Relaxed point defects in MgO (Fm-3m)

Each is one defect in a periodic cell, named by the atoms that it adds and removes. Nearby atoms may have rearranged, and its site needn't be the most stable one. Unless it was free, the lattice is the bulk crystal's, which may come from another functional.

Na in place of one Mg atom (Mg79NaO80, charge -1), relaxed in r2SCAN:
160
Lattice="-4.2043 8.4086 8.4086 -8.4086 8.4086 -4.2043 -4.2043 -8.4086 8.4086" pbc="T T T"
O -4.204 4.204 -2.102
Mg -8.409 6.324 -2.121
O -6.304 6.304 -2.1
O -8.41 8.408 -1.988
Na 0 0 0
O -4.218 2.114 -0.002
Mg -2.084 2.085 -0.001
Mg -8.41 4.206 -0.001
O -6.307 4.206 0.001
Mg -4.204 4.203 -0.002
Mg -10.508 6.31 -0.003
O -8.41 6.295 0.013
Mg -6.312 6.31 -0.003
Mg -8.41 8.408 0.014
Mg -10.508 10.508 -0.003
Mg -6.306 0 2.102
O -4.218 0 2.112
Mg -2.085 0 2.082
O -10.508 2.105 2.1
Mg -8.411 2.099 2.108
O -6.306 2.104 2.102
Mg -4.202 2.099 2.096
O -2.105 2.105 2.104
Mg -10.514 4.202 2.106
O -8.408 4.203 2.103
Mg -6.306 4.204 2.102
O -4.205 4.203 2.101
O -10.512 6.308 2.104
Mg -8.408 6.302 2.103
O -6.306 6.305 2.102
Mg -10.514 8.408 2.101
O -8.412 8.409 2.104
Mg -6.306 8.408 2.102
O -10.512 10.509 2.104
Mg -8.409 10.515 2.103
Mg -10.514 12.615 2.106
O -2.102 -4.204 4.204
Mg -6.305 -2.106 4.204
O -4.206 -2.102 4.202
O -10.396 0 4.206
Mg -8.395 0 4.206
O -6.305 0 4.208
Mg -4.203 0 4.2
O -2.116 0 4.216
Mg -10.529 2.085 4.205
O -8.395 2.114 4.206
Mg -6.305 2.106 4.204
O -4.206 2.102 4.202
O -10.499 4.219 4.204
Mg -8.409 4.203 4.206
O -6.306 4.206 4.204
Mg -4.202 4.206 4.205
O -2.102 4.204 4.204
Mg -10.507 6.307 4.205
O -8.406 6.307 4.203
Mg -6.301 6.31 4.207
O -4.202 6.295 4.191
O -10.513 8.409 4.2
Mg -8.404 8.409 4.205
O -6.317 8.408 4.19
Mg -10.507 10.51 4.205
O -8.406 10.51 4.202
O -10.499 12.598 4.204
Mg -6.303 -4.207 6.31
O -4.204 -4.19 6.295
Mg -8.411 -2.099 6.304
O -6.305 -2.101 6.307
Mg -4.204 -2.102 6.302
Mg -10.53 0 6.289
O -8.396 0 6.32
Mg -6.307 0 6.31
O -4.208 0 6.308
Mg -12.613 2.085 6.288
O -10.508 2.105 6.309
Mg -8.411 2.099 6.304
O -6.305 2.1 6.307
Mg -4.204 2.102 6.302
O -12.613 4.219 6.318
Mg -10.514 4.202 6.303
O -8.408 4.204 6.306
Mg -6.303 4.207 6.31
O -4.204 4.19 6.295
Mg -12.613 6.307 6.311
O -10.512 6.308 6.305
Mg -8.406 6.31 6.309
O -6.308 6.304 6.304
Mg -4.203 6.324 6.325
O -12.609 8.409 6.304
Mg -10.51 8.408 6.303
O -8.421 8.409 6.292
Mg -6.287 8.408 6.324
Mg -12.613 10.51 6.31
O -10.512 10.509 6.305
Mg -8.406 10.508 6.309
O -12.613 12.599 6.318
Mg -10.514 12.615 6.303
O -4.204 -6.191 8.408
O -6.318 -4.19 8.408
Mg -4.204 -4.19 8.408
O -8.411 -2.102 8.41
Mg -6.31 -2.102 8.408
O -4.204 -2.097 8.409
O -10.5 0 8.423
Mg -8.413 0 8.408
O -6.304 0 8.413
Mg -4.204 0 8.408
O -12.615 2.114 8.422
Mg -10.516 2.099 8.406
O -8.411 2.102 8.41
Mg -6.31 2.102 8.408
O -4.204 2.096 8.408
Mg -12.615 4.203 8.408
O -10.511 4.203 8.409
Mg -8.408 4.206 8.407
O -6.318 4.19 8.408
Mg -4.204 4.189 8.408
O -4.204 6.191 8.408
O -12.611 6.307 8.411
Mg -10.512 6.302 8.408
O -8.422 6.294 8.407
Mg -6.288 6.324 8.408
O -14.701 8.409 8.396
Mg -12.614 8.408 8.413
O -10.512 8.409 8.405
Mg -8.422 8.409 8.407
O -6.421 8.408 8.407
O -12.611 10.51 8.411
Mg -10.512 10.515 8.408
Mg -6.303 -4.207 10.507
Mg -8.408 -2.106 10.51
O -6.305 -2.101 10.509
O -8.405 0 10.509
Mg -6.303 0 10.512
O -10.511 2.104 10.511
Mg -8.408 2.106 10.51
O -6.305 2.1 10.509
O -12.612 4.206 10.511
Mg -10.511 4.204 10.511
O -8.409 4.206 10.51
Mg -6.303 4.207 10.507
O -14.712 6.304 10.509
Mg -12.615 6.31 10.516
O -10.511 6.305 10.511
Mg -8.406 6.31 10.505
O -6.309 6.304 10.513
Mg -14.732 8.409 10.53
O -12.599 8.409 10.5
Mg -6.309 -2.099 12.615
Mg -8.406 0 12.599
Mg -10.505 2.099 12.616
O -8.407 2.114 12.599
Mg -6.309 2.099 12.616
Mg -12.613 4.206 12.615
O -10.51 4.203 12.612
Mg -8.407 4.203 12.613
Mg -14.733 6.324 12.613
O -12.599 6.294 12.615
O -8.407 0 14.6
O -10.513 2.105 14.712
Mg -8.408 2.085 14.733

As in place of one O atom (AsMg39O38, charge +3), loosely relaxed in r2SCAN:
78
Lattice="-6.3065 4.2043 6.3065 -6.3065 -6.3065 4.2043 6.3065 4.2043 6.3065" pbc="T T T"
O -2.073 -2.094 2.092
Mg -2.142 0 2.061
O 0.039 0.039 2.099
Mg -4.194 -4.195 4.079
Mg -0.187 -0.195 4.081
Mg -6.288 -6.285 4.207
O -4.196 -2.113 4.18
Mg -2.107 -2.114 4.157
O -2.15 -0.011 4.171
Mg -4.211 0.057 4.151
O -4.203 2.125 4.208
Mg -2.174 2.115 4.202
O -0.201 2.112 4.199
Mg 1.355 1.364 4.937
Mg -4.156 -1.844 6.125
O 0.124 0.131 6.185
Mg -6.481 -4.207 6.312
O -6.235 -2.142 6.302
O -2.002 -2.006 6.253
Mg -6.312 0.033 6.275
O -4.195 0.075 6.266
Mg -2.07 0.069 6.264
O -6.326 2.132 6.267
Mg -4.214 2.118 6.294
O -2.151 2.148 6.338
Mg 2.122 4.19 6.325
O 2.124 2.129 6.442
Mg -0.191 2.239 6.483
As -3.794 -3.803 7.597
O -4.076 -2.09 8.254
O -8.427 -2.077 8.392
Mg -6.362 -2.115 8.383
Mg -1.941 -1.952 8.384
Mg -8.366 0.007 8.396
O -6.274 -0.034 8.361
O -2.05 0.042 8.369
Mg 0.042 0.048 8.402
Mg -4.177 0.053 8.358
Mg -6.307 2.059 8.361
O -4.21 2.068 8.39
Mg -2.121 2.104 8.443
O -0.021 2.134 8.448
Mg 2.113 2.125 8.426
Mg -4.204 4.034 8.427
Mg 0.029 4.231 8.432
O 2.101 4.216 8.403
O -2.136 4.289 8.416
Mg -6.24 -0.019 10.436
O -4.179 -0.045 10.439
O -2.08 6.434 10.363
Mg -8.442 -2.066 10.498
O -6.3 -2.087 10.489
O -2.087 -2.092 10.462
O -8.413 0.012 10.481
Mg -2.097 0.002 10.486
O -6.313 2.042 10.47
Mg -4.196 2.019 10.509
O -2.084 2.082 10.51
Mg -0.003 2.103 10.511
O -4.199 4.003 10.515
Mg -2.105 4.156 10.499
O -0.015 4.239 10.504
Mg 0.076 6.34 10.491
O -10.512 -2.05 10.566
O 0.052 0.007 10.551
Mg -8.139 0.057 12.431
O -6.221 0.013 12.58
Mg -4.184 -0.005 12.586
O -2.142 -0.008 12.58
Mg -6.238 2.13 12.573
O -4.181 2.056 12.617
Mg -2.091 2.079 12.596
O -2.082 4.218 12.582
Mg -2.111 6.334 12.632
Mg -4.071 4.015 12.769
O -6.251 2.15 14.687
Mg -4.188 2.079 14.731
O -4.185 4.198 14.719

As in place of one O atom (AsMg80O79, charge -1), relaxed in r2SCAN:
160
Lattice="-4.2043 8.4086 8.4086 -8.4086 8.4086 -4.2043 -4.2043 -8.4086 8.4086" pbc="T T T"
O -6.307 6.243 -2.102
Mg -8.441 6.278 -2.102
O -8.503 8.313 -2.104
O -4.206 2.102 -0.014
Mg -2.127 2.102 -0.036
Mg -8.407 4.204 0
O -6.303 4.196 0.001
Mg -4.205 4.204 -0.002
O -8.414 6.288 0.004
Mg -6.307 6.278 0.033
Mg -8.4 8.419 -0.013
O -10.505 2.102 2.043
Mg -6.305 0.003 2.112
O -4.208 -0.003 2.1
Mg -2.13 -0.032 2.098
Mg -8.372 2.102 2.079
O -6.277 2.102 2.078
Mg -4.209 2.102 2.094
O -2.163 2.102 2.096
Mg -10.506 4.236 2.075
O -8.399 4.208 2.086
Mg -6.305 4.201 2.112
O -4.208 4.207 2.1
O -10.511 6.332 2.076
Mg -8.409 6.306 2.102
O -6.307 6.281 2.128
Mg -10.512 8.411 2.092
O -8.418 8.405 2.119
Mg -6.312 8.376 2.13
O -10.54 10.511 2.127
Mg -8.446 10.511 2.127
Mg -10.512 12.61 2.093
Mg -10.506 2.102 4.009
O -10.508 -0.095 4.11
O -8.31 2.102 4.113
O -10.509 4.3 4.111
O -2.1 -4.202 4.201
Mg -6.307 -2.095 4.211
O -4.204 -2.102 4.204
Mg -2.102 -2.095 4.198
Mg -12.601 0.01 4.213
Mg -8.417 0.01 4.217
O -6.286 -0.002 4.205
Mg -4.204 -0.006 4.205
O -2.122 -0.001 4.203
Mg -6.277 2.102 4.179
O -4.204 2.102 4.204
Mg -2.131 2.102 4.23
Mg -12.601 4.194 4.213
Mg -8.417 4.194 4.217
O -6.286 4.206 4.206
Mg -4.205 4.21 4.205
O -2.123 4.206 4.204
Mg -10.511 6.335 4.172
O -8.404 6.324 4.201
Mg -6.307 6.299 4.211
O -4.205 6.306 4.205
O -10.515 8.417 4.204
Mg -8.411 8.409 4.205
O -6.309 8.406 4.208
O -12.612 10.511 4.219
Mg -10.522 10.511 4.209
O -8.424 10.511 4.206
O -10.515 12.604 4.204
Mg -6.297 -4.207 6.305
O -4.203 -4.203 6.287
Mg -8.377 -2.131 6.307
O -6.281 -2.128 6.307
Mg -4.198 -2.109 6.307
Mg -10.512 -0.199 6.306
O -8.314 -0.096 6.309
Mg -6.279 -0.033 6.312
O -4.201 -0.003 6.309
Mg -12.809 2.103 6.301
As -10.51 2.102 6.309
Mg -8.213 2.102 6.31
O -6.246 2.102 6.313
Mg -4.2 2.102 6.315
Mg -6.279 4.237 6.312
O -4.201 4.207 6.309
O -12.708 4.3 6.304
O -8.314 4.3 6.308
Mg -10.511 4.403 6.305
Mg -12.646 6.335 6.306
Mg -8.377 6.335 6.307
O -6.281 6.332 6.307
Mg -4.198 6.314 6.307
O -10.511 6.37 6.307
O -12.614 8.417 6.31
Mg -10.511 8.421 6.307
O -8.408 8.417 6.303
Mg -6.297 8.411 6.305
Mg -12.609 10.511 6.318
O -10.511 10.511 6.307
Mg -8.413 10.511 6.296
O -12.614 12.604 6.31
Mg -10.511 12.601 6.307
O -8.408 12.604 6.303
O -4.297 -6.306 8.311
O -6.324 -4.201 8.399
O -8.406 -2.12 8.414
Mg -6.307 -2.102 8.409
O -4.208 -2.084 8.404
Mg -8.422 0.011 8.4
O -6.29 -0.004 8.418
Mg -4.205 0 8.41
Mg -6.283 2.102 8.445
Mg -12.604 4.194 8.396
Mg -8.422 4.193 8.399
O -6.29 4.208 8.418
Mg -4.205 4.204 8.41
O -12.618 6.324 8.412
Mg -10.512 6.334 8.441
O -8.406 6.324 8.413
Mg -6.307 6.306 8.409
O -4.208 6.289 8.404
Mg -12.611 8.409 8.409
O -10.507 8.417 8.41
Mg -8.409 8.409 8.407
O -6.324 8.405 8.399
Mg -14.707 10.511 8.404
O -12.599 10.511 8.407
Mg -10.5 10.511 8.405
O -10.514 -0.096 8.504
O -12.711 2.102 8.502
O -8.316 2.102 8.507
O -10.514 4.299 8.504
Mg -10.517 2.102 8.606
Mg -6.335 -4.172 10.506
Mg -8.415 -2.095 10.511
O -6.333 -2.077 10.511
O -8.41 -0.002 10.532
Mg -6.316 0.003 10.512
Mg -8.383 2.102 10.54
O -6.282 2.102 10.54
O -12.623 4.208 10.528
Mg -10.516 4.237 10.539
O -8.41 4.206 10.531
Mg -6.316 4.202 10.512
O -14.715 6.281 10.485
Mg -12.613 6.306 10.511
O -10.511 6.332 10.537
Mg -8.415 6.299 10.511
O -6.333 6.281 10.511
Mg -14.71 8.376 10.484
O -12.603 8.405 10.494
O -10.518 2.102 10.572
Mg -6.307 -2.109 12.607
Mg -8.409 -0.006 12.613
O -6.305 -0.003 12.61
Mg -10.52 2.102 12.618
O -8.409 2.102 12.613
Mg -12.615 4.204 12.613
O -10.513 4.207 12.617
Mg -8.409 4.21 12.613
Mg -14.715 6.278 12.581
O -12.608 6.289 12.61
O -8.408 -0.001 14.695
O -10.536 2.102 14.686
Mg -8.434 2.102 14.686

As in place of one O atom (AsMg80O79, charge +1, atomic moments summing to 1.4 μB), relaxed in r2SCAN:
160
Lattice="-4.2043 8.4086 8.4086 -8.4086 8.4086 -4.2043 -4.2043 -8.4086 8.4086" pbc="T T T"
O -6.313 6.223 -2.107
Mg -8.451 6.26 -2.105
O -8.468 8.349 -2.114
O -4.218 2.103 -0.006
Mg -2.148 2.1 -0.044
Mg -8.409 4.2 -0.002
O -6.31 4.194 0.007
Mg -4.213 4.202 0.001
O -8.406 6.301 -0.001
Mg -6.309 6.271 0.022
Mg -8.407 8.408 -0.007
O -10.512 2.097 2.024
Mg -6.312 0.005 2.114
O -4.219 -0.003 2.108
Mg -2.148 -0.042 2.098
Mg -8.386 2.102 2.072
O -6.308 2.103 2.106
Mg -4.226 2.102 2.098
O -2.183 2.097 2.093
Mg -10.508 4.228 2.071
O -8.414 4.2 2.104
Mg -6.311 4.204 2.108
O -4.216 4.209 2.1
O -10.506 6.311 2.099
Mg -8.409 6.307 2.102
O -6.311 6.303 2.106
Mg -10.507 8.409 2.096
O -8.404 8.414 2.1
Mg -6.309 8.386 2.133
O -10.509 10.51 2.098
Mg -8.431 10.512 2.132
Mg -10.506 12.608 2.09
Mg -10.554 2.056 3.939
O -10.522 -0.062 4.144
O -2.1 -4.199 4.2
Mg -6.308 -2.093 4.216
O -4.205 -2.098 4.212
Mg -2.104 -2.1 4.204
Mg -8.417 0 4.207
O -6.31 0.01 4.219
Mg -4.206 -0.001 4.209
O -2.105 0.003 4.2
O -8.407 2.103 4.206
Mg -6.277 2.104 4.19
O -4.204 2.102 4.204
Mg -2.132 2.1 4.219
O -10.51 4.208 4.204
Mg -8.409 4.206 4.212
O -6.304 4.201 4.209
Mg -4.203 4.206 4.2
O -2.099 4.195 4.19
O -12.606 6.307 4.209
Mg -10.508 6.342 4.182
O -8.411 6.313 4.206
Mg -6.305 6.305 4.205
O -4.203 6.302 4.197
Mg -12.604 8.412 4.204
O -10.507 8.42 4.197
Mg -8.408 8.414 4.206
O -6.308 8.404 4.209
O -12.599 10.511 4.21
Mg -10.511 10.511 4.205
O -8.416 10.512 4.209
Mg -12.605 12.608 4.203
O -10.508 12.6 4.196
Mg -6.305 -4.202 6.309
O -4.198 -4.205 6.305
Mg -8.389 -2.137 6.308
O -6.302 -2.104 6.313
Mg -4.199 -2.104 6.309
Mg -10.556 -0.269 6.262
O -8.407 -0.003 6.308
Mg -6.272 -0.021 6.312
O -4.192 -0.004 6.308
Mg -12.88 2.058 6.259
As -10.513 2.101 6.304
O -6.225 2.108 6.317
Mg -4.183 2.103 6.311
O -12.615 4.207 6.305
Mg -6.26 4.247 6.311
O -4.189 4.208 6.301
O -8.35 4.265 6.319
Mg -12.633 6.341 6.304
O -6.287 6.324 6.306
Mg -4.198 6.306 6.297
O -10.505 6.391 6.311
Mg -8.367 6.353 6.31
O -12.615 8.418 6.303
Mg -10.509 8.435 6.307
O -8.404 8.421 6.306
Mg -6.304 8.41 6.301
Mg -12.605 10.511 6.313
O -10.511 10.511 6.306
Mg -8.416 10.511 6.3
O -12.618 12.601 6.307
Mg -10.512 12.588 6.306
O -8.406 12.604 6.31
Mg -8.14 2.146 6.354
Mg -10.467 4.474 6.351
O -4.264 -6.317 8.348
O -6.313 -4.205 8.411
Mg -4.204 -4.21 8.409
O -8.416 -2.103 8.404
Mg -6.307 -2.102 8.409
O -10.511 -0.004 8.409
Mg -8.409 0.005 8.408
O -6.3 0.001 8.406
O -12.614 2.102 8.407
Mg -12.604 4.205 8.406
Mg -8.39 4.225 8.429
O -6.292 4.206 8.413
O -12.609 6.312 8.402
O -8.408 6.321 8.413
Mg -6.306 6.307 8.409
O -4.205 6.292 8.404
Mg -12.613 8.413 8.403
O -10.514 8.422 8.418
Mg -8.416 8.414 8.41
O -6.321 8.407 8.405
Mg -4.223 8.389 8.389
Mg -14.707 10.509 8.394
O -12.606 10.511 8.404
Mg -10.511 10.511 8.408
O -8.35 2.113 8.469
Mg -6.26 2.105 8.453
O -10.499 4.266 8.469
Mg -10.509 6.354 8.452
Mg -10.467 2.149 8.676
Mg -6.341 -4.183 10.505
Mg -8.414 -2.1 10.509
O -6.311 -2.1 10.504
O -8.415 0.001 10.512
Mg -6.308 -0.001 10.509
O -6.29 2.101 10.528
O -12.61 4.201 10.515
O -8.41 4.207 10.527
Mg -6.309 4.203 10.516
O -14.71 6.286 10.486
Mg -12.613 6.307 10.511
O -10.516 6.327 10.535
Mg -8.416 6.307 10.521
O -6.326 6.29 10.512
Mg -14.715 8.365 10.464
O -12.616 8.413 10.507
O -10.51 2.108 10.59
Mg -8.371 2.105 10.553
Mg -10.511 4.249 10.558
Mg -6.305 -2.111 12.601
Mg -8.41 -0.008 12.608
O -6.306 -0.01 12.598
Mg -10.519 2.104 12.628
O -8.409 2.102 12.613
Mg -12.613 4.201 12.619
O -10.511 4.215 12.628
Mg -8.407 4.212 12.618
Mg -14.717 6.26 12.569
O -12.617 6.302 12.62
O -8.407 -0.003 14.7
O -10.527 2.103 14.698
Mg -8.446 2.1 14.672

As in place of one O atom (AsMg80O79, atomic moments summing to 0.7 μB), relaxed in r2SCAN:
160
Lattice="-4.2043 8.4086 8.4086 -8.4086 8.4086 -4.2043 -4.2043 -8.4086 8.4086" pbc="T T T"
O -6.313 6.233 -2.107
Mg -8.451 6.267 -2.103
O -8.495 8.322 -2.103
O -4.204 2.103 -0.012
Mg -2.122 2.101 -0.027
Mg -8.408 4.202 -0.003
O -6.305 4.197 0
Mg -4.205 4.203 -0.002
O -8.412 6.293 0.002
Mg -6.309 6.281 0.022
Mg -8.415 8.406 0
O -10.499 2.098 2.032
Mg -6.304 0.003 2.109
O -4.211 -0.006 2.103
Mg -2.141 -0.042 2.1
Mg -8.363 2.102 2.064
O -6.279 2.103 2.078
Mg -4.212 2.102 2.092
O -2.17 2.097 2.101
Mg -10.505 4.227 2.079
O -8.403 4.207 2.089
Mg -6.303 4.206 2.103
O -4.208 4.21 2.097
O -10.51 6.316 2.092
Mg -8.409 6.307 2.101
O -6.307 6.297 2.111
Mg -10.515 8.407 2.1
O -8.415 8.406 2.113
Mg -6.313 8.386 2.124
O -10.539 10.51 2.125
Mg -8.455 10.511 2.139
Mg -10.514 12.611 2.094
Mg -10.463 2.059 3.972
O -10.509 -0.085 4.118
O -8.32 2.103 4.12
Mg -6.305 -2.096 4.214
O -4.205 -2.106 4.209
Mg -2.106 -2.102 4.203
Mg -8.406 -0.002 4.201
O -6.294 0 4.209
Mg -4.206 -0.008 4.208
O -2.121 -0.005 4.207
Mg -6.268 2.104 4.168
O -4.205 2.102 4.204
Mg -2.141 2.101 4.239
Mg -12.596 4.19 4.219
O -10.501 4.246 4.165
Mg -8.402 4.207 4.203
O -6.288 4.21 4.2
Mg -4.203 4.212 4.199
O -2.115 4.205 4.198
O -12.611 6.313 4.207
Mg -10.508 6.332 4.181
O -8.405 6.32 4.201
Mg -6.303 6.307 4.204
O -4.204 6.31 4.197
O -10.513 8.417 4.203
Mg -8.409 8.411 4.205
O -6.308 8.408 4.207
O -12.613 10.511 4.215
Mg -10.521 10.511 4.211
O -8.419 10.512 4.212
O -10.514 12.603 4.201
Mg -6.298 -4.205 6.311
O -4.197 -4.208 6.303
Mg -8.386 -2.128 6.306
O -6.293 -2.114 6.311
Mg -4.2 -2.109 6.311
Mg -10.554 -0.234 6.265
O -8.369 -0.041 6.299
Mg -6.283 -0.024 6.31
O -4.201 -0.005 6.311
Mg -12.845 2.06 6.346
As -10.509 2.103 6.307
Mg -8.179 2.144 6.265
O -6.24 2.108 6.306
Mg -4.198 2.103 6.316
O -12.653 4.245 6.312
Mg -6.268 4.247 6.307
O -4.198 4.21 6.305
O -8.323 4.291 6.306
Mg -10.468 4.438 6.346
Mg -12.636 6.333 6.305
Mg -8.367 6.346 6.306
O -6.28 6.332 6.305
Mg -4.198 6.313 6.301
O -10.505 6.38 6.31
O -12.617 8.417 6.304
Mg -10.51 8.427 6.306
O -8.403 8.42 6.304
Mg -6.296 8.413 6.304
Mg -12.613 10.51 6.311
O -10.511 10.511 6.306
Mg -8.409 10.512 6.301
O -12.619 12.602 6.307
Mg -10.512 12.594 6.306
O -8.405 12.605 6.307
O -4.24 -6.314 8.368
O -6.311 -4.206 8.407
O -8.411 -2.108 8.405
Mg -6.307 -2.102 8.408
O -10.521 -0.041 8.446
Mg -8.426 0.014 8.392
O -6.302 0.002 8.408
Mg -4.204 0.001 8.409
O -8.374 2.11 8.448
Mg -6.287 2.104 8.434
Mg -12.616 4.207 8.41
Mg -8.41 4.209 8.409
O -6.297 4.205 8.413
Mg -4.205 4.201 8.409
O -12.616 6.319 8.406
Mg -10.51 6.345 8.448
O -8.406 6.323 8.412
Mg -6.307 6.307 8.408
O -4.208 6.29 8.404
Mg -12.612 8.41 8.401
O -10.508 8.419 8.41
Mg -8.409 8.412 8.407
O -6.316 8.408 8.403
Mg -4.204 8.405 8.406
O -12.603 10.51 8.4
Mg -10.501 10.511 8.401
O -12.702 2.102 8.493
O -10.513 4.29 8.493
Mg -10.559 2.146 8.639
Mg -6.33 -4.18 10.506
Mg -8.413 -2.095 10.505
O -6.32 -2.089 10.505
O -8.416 0.004 10.513
Mg -6.315 0.001 10.505
Mg -8.394 2.104 10.533
O -6.3 2.101 10.522
O -12.621 4.208 10.527
O -8.413 4.202 10.525
Mg -6.317 4.2 10.512
O -14.714 6.284 10.483
Mg -12.613 6.307 10.51
O -10.513 6.33 10.537
Mg -8.416 6.3 10.514
O -6.333 6.281 10.511
Mg -14.711 8.369 10.47
O -12.605 8.406 10.493
O -10.523 2.107 10.58
Mg -10.516 4.245 10.55
Mg -6.308 -2.108 12.602
Mg -8.41 -0.002 12.608
O -6.307 -0.004 12.6
Mg -10.516 2.104 12.625
O -8.409 2.102 12.612
Mg -6.301 2.101 12.599
Mg -12.614 4.203 12.619
O -10.511 4.209 12.625
Mg -8.407 4.206 12.616
O -6.306 4.205 12.609
Mg -14.716 6.268 12.572
O -12.61 6.294 12.614
O -8.405 0.003 14.7
O -10.517 2.104 14.702
Mg -8.424 2.101 14.691

As in place of one O atom (AsMg80O79, charge +2, atomic moments summing to 2.2 μB), relaxed in r2SCAN:
160
Lattice="-4.2043 8.4086 8.4086 -8.4086 8.4086 -4.2043 -4.2043 -8.4086 8.4086" pbc="T T T"
O -6.306 6.208 -2.102
Mg -8.44 6.255 -2.105
O -8.409 8.407 -2.102
O -4.218 2.102 -0.003
Mg -2.152 2.102 -0.03
Mg -8.41 4.198 -0.01
O -6.312 4.191 0.008
Mg -4.215 4.198 0.002
O -8.403 6.306 -0.008
Mg -6.308 6.255 0.032
Mg -8.413 8.401 0.005
O -10.508 2.102 2.007
Mg -6.31 0.002 2.107
O -4.221 -0.007 2.104
Mg -2.154 -0.032 2.099
Mg -8.378 2.102 2.052
O -6.311 2.102 2.105
Mg -4.233 2.102 2.097
O -2.198 2.102 2.1
Mg -10.508 4.237 2.051
O -8.416 4.199 2.101
Mg -6.31 4.203 2.107
O -4.221 4.212 2.104
O -10.504 6.311 2.095
Mg -8.409 6.307 2.102
O -6.313 6.302 2.109
Mg -10.507 8.41 2.097
O -8.401 8.414 2.103
O -10.506 10.511 2.099
Mg -10.507 12.612 2.097
Mg -6.309 8.377 2.153
Mg -8.439 10.511 2.152
Mg -10.508 2.102 3.903
Mg -6.304 -2.1 4.212
O -4.204 -2.102 4.204
Mg -2.104 -2.099 4.197
O -10.511 -0.001 4.204
Mg -8.404 -0.008 4.199
O -6.31 0.005 4.215
Mg -4.204 -0.005 4.204
O -2.099 0.005 4.194
O -12.611 2.102 4.205
O -8.409 2.102 4.206
Mg -6.262 2.102 4.178
O -4.204 2.102 4.204
Mg -2.146 2.102 4.231
O -10.511 4.207 4.205
Mg -8.404 4.212 4.199
O -6.31 4.199 4.215
Mg -4.204 4.209 4.204
O -12.605 6.308 4.209
O -8.414 6.308 4.212
Mg -6.304 6.304 4.211
O -4.204 6.306 4.204
Mg -10.509 6.359 4.172
Mg -12.603 8.415 4.202
O -10.504 8.423 4.196
Mg -8.406 8.415 4.215
O -6.305 8.401 4.221
O -12.599 10.511 4.207
Mg -10.51 10.511 4.21
O -8.411 10.511 4.218
Mg -12.602 12.607 4.202
O -10.504 12.6 4.196
O -12.605 14.714 4.209
Mg -6.301 -4.205 6.311
O -4.193 -4.209 6.31
Mg -8.377 -2.154 6.309
O -6.299 -2.106 6.313
Mg -4.197 -2.104 6.304
Mg -10.511 -0.303 6.307
O -8.408 -0.002 6.306
Mg -6.255 -0.032 6.309
O -4.187 -0.007 6.305
Mg -12.915 2.103 6.304
As -10.511 2.102 6.307
Mg -8.107 2.102 6.308
O -6.211 2.102 6.309
Mg -4.176 2.102 6.312
O -12.614 4.207 6.306
O -8.408 4.206 6.306
Mg -6.255 4.237 6.309
O -4.187 4.212 6.305
Mg -10.511 4.508 6.306
O -6.3 6.311 6.313
Mg -4.197 6.309 6.304
Mg -12.645 6.359 6.304
O -10.511 6.405 6.307
Mg -8.377 6.359 6.309
O -12.621 8.423 6.3
Mg -10.511 8.443 6.306
O -8.4 8.422 6.313
Mg -6.301 8.41 6.311
Mg -12.608 10.511 6.306
O -10.511 10.511 6.306
Mg -8.414 10.511 6.307
O -12.621 12.6 6.3
Mg -10.51 12.579 6.306
O -8.4 12.599 6.313
O -6.308 -4.209 8.416
Mg -4.21 -4.196 8.405
O -8.416 -2.103 8.403
Mg -6.306 -2.102 8.408
O -10.51 -0.002 8.409
Mg -8.403 -0.007 8.413
O -6.305 0.005 8.401
O -12.613 2.103 8.407
O -8.411 2.102 8.408
Mg -6.256 2.102 8.439
Mg -12.617 4.212 8.414
O -10.511 4.206 8.409
Mg -8.403 4.212 8.413
O -6.305 4.199 8.401
O -12.608 6.308 8.401
O -8.417 6.308 8.403
Mg -6.306 6.307 8.408
Mg -10.513 6.358 8.44
Mg -12.615 8.415 8.398
O -10.517 8.422 8.417
Mg -8.419 8.415 8.411
O -6.308 8.414 8.416
Mg -4.21 8.401 8.405
O -12.61 10.511 8.395
Mg -10.511 10.511 8.403
Mg -10.513 2.103 8.711
Mg -6.358 -4.171 10.508
Mg -8.416 -2.099 10.513
O -6.313 -2.098 10.504
O -8.419 0.005 10.507
Mg -6.311 0.002 10.507
O -6.309 2.102 10.506
O -12.605 4.199 10.512
O -8.419 4.2 10.507
Mg -6.311 4.203 10.507
O -14.709 6.303 10.504
Mg -12.613 6.307 10.511
O -10.517 6.311 10.517
Mg -8.416 6.304 10.513
O -6.313 6.303 10.504
Mg -14.712 8.377 10.459
O -12.62 8.414 10.509
O -10.514 2.102 10.606
Mg -8.382 2.102 10.555
Mg -10.514 4.237 10.562
O -6.303 -4.209 12.602
Mg -6.309 -2.104 12.606
Mg -8.409 -0.005 12.613
O -6.308 -0.007 12.596
Mg -10.516 2.102 12.642
O -8.408 2.102 12.613
Mg -6.301 2.102 12.584
Mg -12.611 4.198 12.623
O -10.509 4.212 12.63
Mg -8.408 4.21 12.613
O -6.308 4.212 12.596
Mg -14.713 6.255 12.581
O -12.618 6.306 12.621
O -8.398 0.005 14.719
O -10.508 2.102 14.72
Mg -8.435 2.102 14.671
